Relaxed point defects in SrMg15O16 (Im-3m)

Each is one defect in a periodic cell, named by the atoms that it adds and removes. Nearby atoms may have rearranged, and its site needn't be the most stable one. Unless it was free, the lattice is the bulk crystal's, which may come from another functional.

One interstitial H atom (HMg30O32Sr2, net moment 1 μB), relaxed in r2SCAN with the lattice free:
65
Lattice="-8.5996 -0.0037 0.0036 -0.0037 -8.5997 -0.0036 -0.0036 0.0036 8.6" pbc="T T T"
O -4.294 -6.457 0.012
Mg -6.405 -6.409 0.027
Mg -8.583 -4.293 0.021
O -6.438 -4.295 0.014
Mg -4.307 -4.293 0.013
O -2.143 -4.306 0.012
O -8.593 -2.317 0.012
Mg -6.41 -2.19 0.015
O -4.305 -2.162 0.014
Mg -2.191 -2.195 0.027
O -6.283 -0.007 0.012
Mg -4.307 -0.017 0.021
Mg -2.22 -6.381 0.082
O -8.524 -6.254 0.08
O -2.347 -0.076 0.08
O -4.295 -4.305 1.994
Mg -4.314 -6.501 2.129
Mg -6.483 -4.299 2.121
Mg -2.1 -4.286 2.129
Mg -4.301 -2.117 2.121
O -6.438 -6.453 2.166
O -2.149 -6.451 2.162
Mg -8.578 -6.409 2.2
O -8.59 -4.295 2.167
Mg -8.589 -2.19 2.195
O -6.444 -2.156 2.161
O -2.147 -2.162 2.166
Mg -6.41 -0.011 2.195
O -4.305 -0.01 2.167
Mg -2.191 -0.023 2.2
O -8.593 -0.007 2.321
O -4.323 -6.63 4.282
O -8.593 -6.457 4.311
Mg -6.476 -6.501 4.291
Mg -2.109 -6.491 4.27
Mg -8.591 -4.293 4.298
O -6.611 -4.305 4.31
Sr -4.288 -4.313 4.317
O -1.97 -4.277 4.282
O -8.59 -2.162 4.3
Mg -6.483 -2.117 4.304
Mg -2.1 -2.124 4.291
O -4.295 -1.99 4.31
Mg -8.583 -0.017 4.298
O -6.438 -0.01 4.3
Mg -4.307 -0.009 4.298
O -2.143 -0.007 4.311
O -2.285 -6.315 6.319
O -8.525 -0.076 6.258
Mg -8.524 -6.381 6.385
Mg -8.578 -2.195 6.414
Mg -2.219 -0.077 6.385
Mg -6.405 -0.022 6.414
O -6.443 -6.451 6.456
Mg -4.335 -6.491 6.495
O -8.593 -4.306 6.462
Mg -6.476 -4.286 6.505
Mg -2.11 -4.266 6.495
O -6.438 -2.162 6.458
O -2.149 -2.157 6.456
Mg -4.314 -2.124 6.505
O -4.294 -0.007 6.462
O -4.323 -4.277 6.635
H -1.336 -7.265 7.27
Sr -0.024 -8.576 8.581
